Relaxed point defects in Ba6Ti5OS15 (C2221)

Each is one defect in a periodic cell, named by the atoms that it adds and removes. Nearby atoms may have rearranged, and its site needn't be the most stable one. Unless it was free, the lattice is the bulk crystal's, which may come from another functional.

One O vacancy (Ba24O3S60Ti20, charge +2), relaxed in r2SCAN:
107
Lattice="3.3711 7.8702 0 10.1133 -7.8702 0 0 0 -23.9239" pbc="T T T"
S 8.102 -5.501 -23.793
S 4.744 2.38 -23.791
Ba 1.34 2.252 -23.54
Ba 8.074 2.268 -23.535
S 3.061 -0.257 -22.174
S 6.422 -0.242 -22.216
S 9.828 -0.2 -22.137
S 13.158 -0.224 -22.118
Ti 4.954 -2.048 -21.677
Ti 11.493 -1.749 -21.719
S 3.121 4.139 -21.43
S 6.434 -3.741 -21.315
S 6.572 4.139 -21.166
S 9.954 -3.74 -21.078
Ba 4.819 1.689 -20.036
Ba 8.154 -6.141 -19.918
Ba 8.146 -1.526 -19.706
Ti 1.725 3.857 -19.699
Ba 4.852 6.358 -19.672
S 4.798 -1.398 -19.376
S 11.497 -1.543 -19.299
Ti 8.018 3.84 -19.262
S 8.148 1.567 -19.243
S 1.408 1.662 -19.188
S 6.706 -3.826 -17.958
O 6.733 4.035 -17.945
S 3.384 4.071 -17.932
S 8.689 -6.219 -16.676
S 5.31 1.566 -16.667
Ti 5.414 3.833 -16.651
S 8.69 -1.555 -16.573
S 1.931 -1.372 -16.516
Ti 8.338 -4.017 -16.178
Ba 5.238 -1.565 -16.218
Ba 12.072 -1.477 -16.173
Ba 1.943 1.736 -15.892
Ba 8.611 1.68 -15.949
S 10.244 -3.73 -14.809
S 6.878 4.115 -14.73
S 3.652 4.154 -14.581
S 6.957 -3.755 -14.44
Ti 5.161 5.822 -14.231
Ti 8.761 -1.772 -14.146
S 7.058 -0.258 -13.739
S 0.322 -0.233 -13.66
S 3.684 -0.249 -13.734
S 10.385 -0.197 -13.749
Ba 5.372 2.267 -12.369
Ba 8.795 -5.624 -12.334
S 2.002 2.4 -12.105
S 8.719 2.352 -12.081
Ti 2.206 -0.019 -11.986
S 8.805 -2.436 -11.844
S 5.416 5.457 -11.814
Ti 8.793 -0.011 -11.729
Ba 5.394 -2.279 -11.612
Ba 12.178 -2.301 -11.545
S 0.332 0.201 -10.2
S 7.069 0.17 -10.193
S 10.452 0.212 -10.198
S 3.689 0.268 -10.202
Ti 1.771 1.978 -9.715
Ti 8.622 2.161 -9.658
S 10.447 -4.157 -9.332
S 7.062 3.742 -9.34
S 6.937 -4.129 -9.217
S 3.563 3.752 -9.193
Ba 8.757 -1.737 -8.011
Ba 5.363 6.175 -8.021
Ba 8.659 -6.343 -7.697
Ba 5.277 1.556 -7.706
S 1.947 1.407 -7.385
S 8.679 1.383 -7.421
S 5.378 -1.57 -7.296
S 12.067 -1.585 -7.261
Ti 2.127 4.016 -7.336
Ti 5.409 -3.817 -7.238
O 6.767 -4.055 -5.997
S 10.101 -4.04 -5.987
O 3.385 3.826 -5.982
S 6.783 3.85 -5.971
Ti 8.099 -3.832 -4.737
S 8.142 -1.579 -4.671
S 4.798 6.291 -4.706
S 4.831 1.404 -4.577
Ti 4.644 4.026 -4.64
S 11.576 1.382 -4.537
Ba 1.491 1.54 -4.259
Ba 8.212 1.541 -4.265
Ba 11.524 -1.737 -3.982
Ba 4.746 -1.696 -3.921
S 6.582 -4.123 -2.767
S 3.21 3.753 -2.767
S 9.836 -4.147 -2.6
S 6.442 3.718 -2.619
Ti 8.26 -5.714 -2.303
Ti 4.992 2.002 -2.252
S 6.419 0.198 -1.754
S 9.781 0.207 -1.775
S 3.054 0.264 -1.773
S 13.158 0.177 -1.738
Ba 8.067 -2.272 -0.369
Ba 4.719 5.564 -0.392
S 4.72 -2.424 -0.163
Ti 11.401 0.001 -0.215
S 11.431 -2.422 -0.097
Ti 4.537 -0.031 -0.014

One S vacancy (Ba24O4S59Ti20, charge +2), loosely relaxed in r2SCAN:
107
Lattice="3.3711 7.8702 0 10.1133 -7.8702 0 0 0 -23.9239" pbc="T T T"
S 8.115 -5.461 -23.773
S 4.699 2.397 -23.783
Ba 8.155 2.272 -23.568
Ba 1.335 2.264 -23.492
S 9.84 -0.245 -22.192
S 13.205 -0.246 -22.218
S 3.172 -0.32 -22.102
S 6.497 -0.161 -22.124
Ti 5.057 -1.882 -21.754
Ti 11.732 -2.056 -21.672
S 3.062 4.113 -21.31
S 6.488 4.065 -21.289
S 6.415 -3.691 -21.051
S 9.937 -3.689 -21.127
Ba 8.191 -6.17 -20.13
Ba 4.7 1.679 -19.92
Ba 8.284 -1.392 -19.721
Ba 4.839 6.302 -19.671
Ti 7.824 3.925 -19.498
S 11.594 -1.378 -19.376
S 4.884 -1.527 -19.255
Ti 11.394 -4.007 -19.213
S 1.389 1.578 -19.243
S 8.401 1.761 -19.038
O 6.593 4.082 -18.064
O 10.188 -3.787 -17.858
S 3.337 4.039 -17.925
S 8.432 -6.119 -16.832
S 5.324 1.575 -16.663
Ti 5.421 3.867 -16.683
S 8.527 -1.545 -16.612
S 1.884 -1.374 -16.532
Ti 8.996 -3.943 -16.41
Ba 11.995 -1.456 -16.247
Ba 5.205 -1.522 -16.149
Ba 2.016 1.712 -15.906
Ba 8.635 1.651 -15.81
S 7.059 -3.754 -14.778
S 6.872 4.13 -14.768
S 10.359 -3.761 -14.631
S 3.638 4.168 -14.572
Ti 5.106 5.847 -14.23
Ti 8.432 -1.971 -14.088
S 10.296 -0.34 -13.78
S 3.641 -0.253 -13.718
S 6.967 -0.251 -13.687
S 0.278 -0.207 -13.708
Ba 8.754 -5.65 -12.366
Ba 5.347 2.287 -12.362
S 1.995 2.397 -12.098
S 8.758 2.394 -12.133
Ti 2.157 -0.002 -11.956
Ti 8.865 0.07 -11.886
S 8.64 -2.47 -11.83
S 5.355 5.463 -11.821
Ba 12.128 -2.303 -11.603
Ba 5.325 -2.264 -11.494
S 7.067 0.208 -10.253
S 0.303 0.218 -10.229
S 10.421 0.191 -10.236
S 3.663 0.252 -10.2
Ti 1.76 2.017 -9.699
Ti 8.519 2.063 -9.648
S 10.421 -4.141 -9.334
S 7.015 3.704 -9.346
S 6.891 -4.173 -9.215
S 3.526 3.736 -9.205
Ba 5.326 6.152 -8.051
Ba 8.726 -1.746 -8.03
Ba 8.642 -6.336 -7.713
Ba 5.236 1.539 -7.71
S 1.922 1.377 -7.394
S 8.647 1.363 -7.411
Ti 5.452 -3.849 -7.265
S 5.353 -1.596 -7.315
S 12.091 -1.584 -7.259
Ti 2.087 4.025 -7.315
O 6.763 -4.066 -5.993
S 10.127 -4.04 -5.989
O 3.401 3.802 -5.996
S 6.766 3.825 -5.98
Ti 8.072 -3.855 -4.675
S 8.148 -1.586 -4.692
Ti 4.696 4.03 -4.714
S 4.795 6.28 -4.689
S 11.586 1.376 -4.57
S 4.869 1.372 -4.544
Ba 1.5 1.536 -4.258
Ba 8.256 1.531 -4.254
Ba 4.798 -1.73 -3.927
Ba 11.53 -1.723 -3.935
S 6.616 -4.138 -2.777
S 3.249 3.726 -2.768
S 9.843 -4.16 -2.632
S 6.497 3.715 -2.585
Ti 8.369 -5.856 -2.267
Ti 4.974 2.095 -2.303
S 9.83 0.251 -1.776
S 3.061 0.185 -1.735
S 6.428 0.221 -1.687
S 13.191 0.219 -1.737
Ba 8.164 -2.274 -0.466
Ba 4.744 5.591 -0.353
S 11.505 -2.424 -0.156
S 4.879 -2.427 -0.096
Ti 4.604 0.079 -0.083
Ti 11.332 -0.014 -0.023

One Ba vacancy (Ba23O4S60Ti20, charge -2), loosely relaxed in r2SCAN:
107
Lattice="3.3711 7.8702 0 10.1133 -7.8702 0 0 0 -23.9239" pbc="T T T"
S 4.712 2.428 -23.788
S 8.092 -5.37 -23.727
Ba 1.308 2.339 -23.513
Ba 8.075 2.304 -23.511
S 3.062 -0.251 -22.167
S 6.427 -0.203 -22.18
S 9.831 -0.231 -22.119
S 13.191 -0.177 -22.108
Ti 4.986 -1.97 -21.68
Ti 11.734 -1.926 -21.681
S 6.396 -3.719 -21.267
S 3.026 4.162 -21.277
S 9.932 -3.747 -21.122
S 6.56 4.126 -21.134
Ba 8.115 -6.155 -19.987
Ba 4.728 1.723 -20.011
Ba 8.211 -1.542 -19.683
Ba 4.838 6.325 -19.674
Ti 11.381 -4.012 -19.288
S 4.795 -1.375 -19.341
S 11.532 -1.389 -19.306
Ti 8.007 3.851 -19.28
S 1.423 1.581 -19.19
S 8.142 1.579 -19.2
S 6.746 -3.836 -17.937
O 10.104 -3.832 -17.933
S 3.385 4.031 -17.937
O 6.736 4.054 -17.935
S 5.338 1.559 -16.664
S 8.697 -6.308 -16.644
Ti 8.806 -4.036 -16.643
Ti 5.43 3.835 -16.64
S 1.921 -1.384 -16.518
S 8.656 -1.391 -16.521
Ba 5.247 -1.565 -16.212
Ba 12.004 -1.569 -16.195
Ba 1.976 1.711 -15.885
Ba 8.716 1.714 -15.885
S 10.26 -3.758 -14.735
S 6.891 4.108 -14.737
S 7.034 -3.725 -14.559
S 3.678 4.129 -14.584
Ti 8.51 -2.032 -14.221
Ti 5.129 5.841 -14.209
S 3.693 -0.287 -13.724
S 10.437 -0.274 -13.73
S 0.323 -0.239 -13.682
S 7.071 -0.229 -13.693
Ba 8.806 -5.611 -12.358
Ba 5.415 2.253 -12.363
S 2.064 2.38 -12.115
S 8.759 2.398 -12.123
Ti 8.97 -0.007 -11.967
Ti 2.229 -0.014 -11.931
S 8.781 -2.416 -11.815
S 5.397 5.429 -11.825
Ba 5.423 -2.299 -11.56
Ba 12.172 -2.282 -11.412
S 0.369 0.195 -10.257
S 3.72 0.174 -10.192
S 7.097 0.191 -10.248
S 10.455 0.282 -10.227
Ti 1.819 2.008 -9.677
Ti 8.531 2.018 -9.71
S 10.399 -4.23 -9.39
S 7.045 3.69 -9.355
S 6.905 -4.164 -9.18
S 3.559 3.631 -9.216
Ba 8.728 -1.758 -8.028
Ba 5.36 6.101 -8.039
Ba 8.63 -6.359 -7.667
Ba 5.286 1.49 -7.713
S 12.114 -1.635 -7.628
S 8.676 1.327 -7.42
S 1.923 1.354 -7.387
S 5.326 -1.623 -7.289
Ti 2.031 4.025 -7.278
Ti 5.431 -3.897 -7.248
S 10.078 -4 -6.058
O 6.72 -4.113 -5.963
S 6.752 3.761 -5.99
O 3.375 3.863 -6.02
Ti 8.059 -3.815 -4.659
S 7.999 -1.577 -4.737
Ti 4.623 4.074 -4.67
S 4.922 6.31 -4.729
S 4.827 1.404 -4.581
S 11.586 1.383 -4.531
Ba 8.299 1.5 -4.256
Ba 1.424 1.579 -4.245
Ba 4.765 -1.718 -3.945
S 6.583 -4.103 -2.753
S 3.225 3.738 -2.784
S 9.802 -4.089 -2.672
S 6.478 3.712 -2.618
Ti 8.351 -5.805 -2.324
Ti 4.972 2.064 -2.301
S 3.03 0.271 -1.775
S 6.389 0.216 -1.73
S 9.769 0.376 -1.685
S 9.797 -7.549 -1.625
Ba 8.151 -2.215 -0.528
Ba 4.647 5.641 -0.532
S 4.719 -2.389 -0.123
S 11.48 -2.338 -0.103
Ti 4.516 0.041 -0.041
Ti 11.293 0.14 -0.026

One Ti vacancy (Ba24O4S60Ti19, charge -4), relaxed in r2SCAN:
107
Lattice="3.3711 7.8702 0 10.1133 -7.8702 0 0 0 -23.9239" pbc="T T T"
S 8.082 -5.475 -23.787
S 4.733 2.599 -23.776
Ba 1.537 2.197 -23.574
Ba 7.967 2.227 -23.449
S 9.795 -0.284 -22.17
S 13.137 -0.201 -22.188
S 3.002 -0.328 -22.08
S 6.473 -0.277 -22.095
Ti 4.798 -1.774 -21.963
Ti 11.702 -1.977 -21.661
S 2.995 4.145 -21.252
S 6.294 -3.747 -21.24
S 9.914 -3.748 -21.124
S 6.423 4.039 -21.133
Ba 8.033 -6.131 -20.057
Ba 4.704 1.601 -20.081
Ba 8.108 -1.564 -19.692
Ba 4.838 6.326 -19.675
Ti 7.985 3.889 -19.501
Ti 11.382 -4.033 -19.281
S 4.764 -1.477 -19.318
S 11.534 -1.368 -19.341
S 1.382 1.571 -19.191
S 8.18 1.579 -19.183
S 6.836 -3.881 -17.876
O 10.161 -3.816 -17.895
S 3.378 4.017 -17.925
O 6.759 4.022 -17.932
Ti 5.478 3.829 -16.714
S 8.791 -6.33 -16.599
Ti 8.811 -4.055 -16.649
S 5.319 1.546 -16.629
S 1.905 -1.401 -16.504
S 8.683 -1.375 -16.509
Ba 5.258 -1.589 -16.252
Ba 12.001 -1.575 -16.228
Ba 8.718 1.74 -15.973
Ba 1.997 1.726 -15.894
S 10.284 -3.729 -14.685
S 6.888 4.112 -14.732
S 7.048 -3.718 -14.545
S 3.632 4.164 -14.495
Ti 8.534 -2.035 -14.232
Ti 5.147 5.806 -14.219
S 3.725 -0.273 -13.716
S 0.368 -0.217 -13.66
S 7.098 -0.212 -13.697
S 10.467 -0.231 -13.734
Ba 5.447 2.25 -12.38
Ba 8.812 -5.584 -12.348
S 2.062 2.385 -12.108
S 8.79 2.419 -12.123
Ti 8.987 0.026 -11.978
Ti 2.252 -0.029 -11.948
S 8.795 -2.382 -11.809
S 5.446 5.441 -11.807
Ba 12.184 -2.285 -11.585
Ba 5.463 -2.265 -11.533
S 0.369 0.188 -10.223
S 3.727 0.25 -10.184
S 7.106 0.241 -10.25
S 10.473 0.252 -10.213
Ti 1.783 2.029 -9.71
Ti 8.56 2.043 -9.686
S 10.408 -4.174 -9.411
S 7.08 3.739 -9.359
S 6.942 -4.154 -9.252
S 3.545 3.746 -9.208
Ba 8.75 -1.733 -8.049
Ba 5.364 6.136 -7.943
Ba 8.641 -6.312 -7.695
Ba 5.279 1.609 -7.656
S 5.442 -1.522 -7.361
S 1.931 1.395 -7.412
S 8.699 1.376 -7.414
Ti 5.444 -3.787 -7.29
S 12.079 -1.565 -7.303
Ti 2.142 4.013 -7.236
O 6.839 -4.026 -6.075
S 10.155 -4.032 -5.993
O 3.42 3.82 -6.014
S 6.872 3.908 -6.036
Ti 8.05 -3.826 -4.704
S 8.186 -1.557 -4.745
S 4.785 6.27 -4.742
S 4.783 1.448 -4.598
S 11.566 1.413 -4.57
Ti 4.611 3.956 -4.412
Ba 1.478 1.504 -4.244
Ba 8.116 1.587 -4.226
Ba 11.493 -1.667 -3.965
Ba 4.664 -1.659 -3.762
S 6.571 -4.108 -2.844
S 3.06 3.84 -2.775
S 6.301 3.721 -2.712
S 9.783 -4.112 -2.612
Ti 8.333 -5.803 -2.231
Ti 4.846 1.752 -1.962
S 6.508 0.244 -1.801
S 9.791 0.249 -1.781
S 3.016 0.342 -1.842
S 13.132 0.222 -1.737
Ba 4.911 5.688 -0.448
Ba 7.942 -2.259 -0.338
S 4.754 -2.588 -0.172
S 11.469 -2.42 -0.124
Ti 11.274 -0.045 -0.05

One Ti vacancy (Ba24O4S60Ti19, charge -3, atomic moments summing to 0.7 μB), relaxed in r2SCAN:
107
Lattice="3.3711 7.8702 0 10.1133 -7.8702 0 0 0 -23.9239" pbc="T T T"
S 8.088 -5.466 -23.784
S 4.726 2.582 -23.791
Ba 1.514 2.211 -23.571
Ba 7.967 2.214 -23.47
S 9.802 -0.277 -22.175
S 13.144 -0.206 -22.183
S 3.006 -0.289 -22.1
S 6.468 -0.254 -22.083
Ti 4.787 -1.751 -21.912
Ti 11.667 -1.997 -21.655
S 6.302 -3.731 -21.263
S 3.003 4.146 -21.262
S 6.461 4.062 -21.152
S 9.919 -3.752 -21.142
Ba 8.048 -6.142 -20.051
Ba 4.718 1.627 -20.052
Ba 8.114 -1.555 -19.696
Ba 4.839 6.322 -19.678
Ti 8.002 3.881 -19.47
Ti 11.396 -4.04 -19.268
S 4.76 -1.462 -19.325
S 11.527 -1.37 -19.349
S 1.382 1.567 -19.205
S 8.175 1.581 -19.197
S 6.816 -3.871 -17.912
O 10.149 -3.821 -17.914
S 3.368 4.022 -17.934
O 6.758 4.023 -17.944
Ti 8.805 -4.05 -16.657
Ti 5.482 3.835 -16.705
S 8.772 -6.323 -16.625
S 5.315 1.554 -16.647
S 1.902 -1.405 -16.51
S 8.679 -1.378 -16.52
Ba 5.259 -1.58 -16.249
Ba 12 -1.568 -16.223
Ba 8.72 1.735 -15.963
Ba 1.992 1.72 -15.884
S 10.275 -3.736 -14.705
S 6.888 4.112 -14.74
S 7.048 -3.72 -14.567
S 3.635 4.159 -14.507
Ti 8.531 -2.033 -14.235
Ti 5.14 5.81 -14.216
S 3.717 -0.277 -13.715
S 0.36 -0.218 -13.661
S 7.095 -0.213 -13.702
S 10.46 -0.236 -13.737
Ba 5.442 2.25 -12.378
Ba 8.807 -5.583 -12.347
S 2.056 2.383 -12.104
S 8.785 2.418 -12.12
Ti 8.981 0.027 -11.98
Ti 2.246 -0.031 -11.944
S 8.788 -2.385 -11.816
S 5.438 5.44 -11.806
Ba 12.178 -2.286 -11.58
Ba 5.457 -2.268 -11.535
S 0.364 0.189 -10.215
S 3.721 0.249 -10.18
S 7.103 0.239 -10.243
S 10.467 0.255 -10.213
Ti 1.779 2.026 -9.709
Ti 8.559 2.036 -9.684
S 10.412 -4.17 -9.398
S 7.084 3.738 -9.345
S 6.937 -4.148 -9.238
S 3.549 3.745 -9.203
Ba 8.749 -1.731 -8.054
Ba 5.367 6.138 -7.954
Ba 8.64 -6.317 -7.699
Ba 5.284 1.6 -7.665
S 1.934 1.399 -7.403
S 8.701 1.375 -7.406
Ti 5.442 -3.793 -7.29
S 12.077 -1.572 -7.282
S 5.431 -1.528 -7.324
Ti 2.153 4.009 -7.244
O 6.837 -4.029 -6.066
S 10.155 -4.039 -5.984
O 3.43 3.822 -6.008
S 6.86 3.894 -6.017
Ti 8.069 -3.828 -4.72
S 8.186 -1.562 -4.73
S 4.788 6.267 -4.724
S 4.786 1.442 -4.598
S 11.562 1.409 -4.559
Ti 4.628 3.958 -4.44
Ba 1.476 1.504 -4.239
Ba 8.125 1.578 -4.228
Ba 11.495 -1.678 -3.958
Ba 4.693 -1.665 -3.825
S 6.573 -4.103 -2.831
S 3.087 3.803 -2.767
S 6.317 3.712 -2.689
S 9.792 -4.119 -2.599
Ti 8.293 -5.769 -2.238
Ti 4.838 1.772 -1.999
S 6.492 0.235 -1.81
S 9.793 0.249 -1.768
S 3.04 0.295 -1.817
S 13.136 0.219 -1.746
Ba 4.884 5.676 -0.437
Ba 7.952 -2.243 -0.326
S 4.751 -2.582 -0.133
S 11.479 -2.412 -0.13
Ti 11.326 -0.028 -0.045

One interstitial O atom (Ba24O5S60Ti20, charge -2), loosely relaxed in r2SCAN:
109
Lattice="3.3711 7.8702 0 10.1133 -7.8702 0 0 0 -23.9239" pbc="T T T"
S 8.118 -5.487 -23.784
S 4.725 2.428 -23.783
Ba 8.094 2.291 -23.598
Ba 1.39 2.251 -23.541
S 6.455 -0.242 -22.314
S 3.066 -0.287 -22.189
S 9.815 -0.244 -22.154
S 13.191 -0.235 -22.231
Ti 4.878 -1.932 -21.873
Ti 11.705 -1.975 -21.673
S 6.428 -3.654 -21.369
S 3.049 4.154 -21.295
S 9.96 -3.741 -21.167
S 6.584 4.068 -21.207
Ba 8.169 -6.128 -20.088
Ba 4.794 1.7 -20.031
Ba 8.171 -1.516 -19.716
Ba 4.849 6.306 -19.714
O 7.262 0.908 -19.541
S 4.796 -1.379 -19.371
S 11.565 -1.367 -19.362
Ti 8.047 4.099 -19.392
Ti 11.416 -4.025 -19.317
S 1.414 1.576 -19.25
S 8.479 1.79 -18.944
O 6.659 4.114 -18.073
S 6.774 -3.897 -17.962
O 10.154 -3.816 -17.944
S 3.371 4.026 -17.94
Ti 8.843 -4.027 -16.675
Ti 5.458 3.868 -16.731
S 8.777 -6.295 -16.637
S 5.374 1.594 -16.625
S 1.916 -1.371 -16.546
S 8.661 -1.383 -16.539
Ba 5.307 -1.527 -16.237
Ba 12.012 -1.548 -16.245
Ba 2.008 1.732 -15.918
Ba 8.775 1.728 -15.759
S 6.911 4.161 -14.791
S 10.288 -3.736 -14.742
S 7.06 -3.713 -14.555
S 3.659 4.173 -14.548
Ti 5.157 5.832 -14.251
Ti 8.544 -2.031 -14.236
S 3.719 -0.257 -13.739
S 10.458 -0.283 -13.712
S 0.362 -0.213 -13.69
S 7.094 -0.24 -13.682
Ba 8.814 -5.619 -12.372
Ba 5.434 2.255 -12.411
S 2.047 2.399 -12.103
S 8.788 2.386 -12.116
Ti 2.241 -0.02 -11.972
Ti 8.975 -0.04 -11.916
S 8.794 -2.433 -11.817
S 5.439 5.444 -11.841
Ba 5.439 -2.285 -11.558
Ba 12.194 -2.293 -11.581
S 0.364 0.185 -10.237
S 3.716 0.246 -10.209
S 7.103 0.201 -10.243
S 10.472 0.231 -10.198
Ti 1.779 2.023 -9.705
Ti 8.539 2.045 -9.702
S 10.413 -4.168 -9.374
S 7.047 3.711 -9.373
S 6.908 -4.152 -9.197
S 3.531 3.739 -9.176
Ba 8.728 -1.751 -8.024
Ba 5.35 6.128 -7.981
Ba 8.64 -6.339 -7.715
Ba 5.265 1.541 -7.716
S 1.924 1.367 -7.401
S 8.672 1.357 -7.414
Ti 5.424 -3.856 -7.258
S 5.362 -1.584 -7.294
S 12.069 -1.591 -7.26
Ti 2.09 3.996 -7.243
O 6.74 -4.067 -5.976
S 10.11 -4.063 -5.993
O 3.369 3.795 -5.964
S 6.766 3.824 -6.02
S 8.152 -1.599 -4.713
S 4.781 6.241 -4.696
Ti 8.019 -3.874 -4.636
S 4.767 1.357 -4.621
S 11.531 1.359 -4.588
Ti 4.629 3.942 -4.537
Ba 1.435 1.495 -4.256
Ba 8.165 1.531 -4.253
Ba 4.694 -1.749 -3.903
Ba 11.465 -1.742 -3.933
S 6.549 -4.152 -2.781
S 3.121 3.724 -2.766
S 6.357 3.665 -2.673
S 9.766 -4.178 -2.633
Ti 8.306 -5.907 -2.252
Ti 4.844 1.872 -2.223
S 6.431 0.172 -1.801
S 13.145 0.179 -1.765
S 3.015 0.268 -1.785
S 9.776 0.255 -1.758
Ba 4.74 5.587 -0.454
Ba 8.076 -2.31 -0.376
S 4.688 -2.446 -0.266
S 11.447 -2.428 -0.151
Ti 4.687 0.011 -0.048
Ti 11.316 -0.033 -0.021

One interstitial O atom (Ba24O5S60Ti20, charge -1, atomic moments summing to 0.8 μB), loosely relaxed in r2SCAN:
109
Lattice="3.3711 7.8702 0 10.1133 -7.8702 0 0 0 -23.9239" pbc="T T T"
S 8.113 -5.486 -23.791
S 4.713 2.425 -23.784
Ba 8.083 2.278 -23.597
Ba 1.374 2.249 -23.531
S 6.446 -0.249 -22.316
S 3.067 -0.3 -22.18
S 13.177 -0.24 -22.229
S 9.811 -0.23 -22.143
Ti 4.935 -1.984 -21.857
Ti 11.721 -2.009 -21.658
S 6.441 -3.676 -21.374
S 3.064 4.143 -21.299
S 9.966 -3.742 -21.175
S 6.611 4.043 -21.189
Ba 8.179 -6.133 -20.056
Ba 4.79 1.683 -20.01
Ba 8.179 -1.532 -19.703
Ba 4.866 6.285 -19.703
O 7.262 0.894 -19.535
S 4.803 -1.396 -19.373
S 11.57 -1.38 -19.364
Ti 11.406 -4.039 -19.291
S 1.399 1.565 -19.252
Ti 8.026 4.077 -19.328
S 8.474 1.776 -18.937
O 6.613 4.107 -18.073
S 6.751 -3.899 -17.951
O 10.119 -3.827 -17.961
S 3.339 4.019 -17.929
Ti 8.831 -4.03 -16.657
Ti 5.43 3.863 -16.701
S 8.763 -6.295 -16.626
S 5.361 1.592 -16.62
S 1.907 -1.373 -16.54
S 8.655 -1.388 -16.537
Ba 5.303 -1.527 -16.222
Ba 12.007 -1.543 -16.23
Ba 1.996 1.722 -15.894
Ba 8.775 1.721 -15.747
S 6.904 4.154 -14.793
S 10.281 -3.738 -14.747
S 7.054 -3.713 -14.553
S 3.658 4.17 -14.551
Ti 8.535 -2.025 -14.231
Ti 5.152 5.838 -14.242
S 3.715 -0.262 -13.736
S 10.454 -0.288 -13.71
S 0.354 -0.214 -13.685
S 7.088 -0.237 -13.678
Ba 8.808 -5.618 -12.376
Ba 5.43 2.257 -12.41
S 2.045 2.396 -12.109
S 8.786 2.383 -12.114
Ti 2.24 -0.019 -11.972
Ti 8.975 -0.044 -11.917
S 8.793 -2.433 -11.814
S 5.434 5.447 -11.835
Ba 5.436 -2.287 -11.563
Ba 12.19 -2.294 -11.578
S 0.358 0.193 -10.239
S 3.715 0.248 -10.209
S 7.099 0.2 -10.241
S 10.469 0.237 -10.198
Ti 1.78 2.016 -9.711
Ti 8.534 2.035 -9.705
S 10.423 -4.164 -9.37
S 7.055 3.716 -9.369
S 6.909 -4.147 -9.195
S 3.539 3.737 -9.187
Ba 8.734 -1.738 -8.041
Ba 5.36 6.137 -8.023
Ba 8.644 -6.335 -7.722
Ba 5.275 1.543 -7.724
S 1.929 1.374 -7.405
S 8.675 1.366 -7.411
Ti 5.433 -3.854 -7.277
S 5.354 -1.586 -7.293
S 12.072 -1.589 -7.273
Ti 2.092 4.005 -7.279
O 6.74 -4.062 -5.98
S 10.108 -4.053 -5.998
O 3.37 3.806 -5.98
S 6.756 3.825 -6.013
Ti 8.033 -3.855 -4.666
S 8.146 -1.587 -4.716
S 4.778 6.273 -4.724
S 4.78 1.362 -4.613
S 11.548 1.368 -4.583
Ti 4.648 3.994 -4.612
Ba 1.462 1.518 -4.262
Ba 8.191 1.536 -4.267
Ba 4.715 -1.743 -3.913
Ba 11.482 -1.732 -3.946
S 6.575 -4.15 -2.785
S 3.167 3.746 -2.793
S 6.381 3.668 -2.666
S 9.796 -4.169 -2.632
Ti 8.341 -5.884 -2.264
Ti 4.891 1.906 -2.259
S 6.426 0.178 -1.79
S 13.144 0.186 -1.758
S 3.023 0.266 -1.792
S 9.783 0.251 -1.768
Ba 4.732 5.589 -0.457
Ba 8.068 -2.304 -0.408
S 4.681 -2.449 -0.251
S 11.443 -2.419 -0.145
Ti 4.623 0.031 -0.032
Ti 11.275 -0.027 -0.008
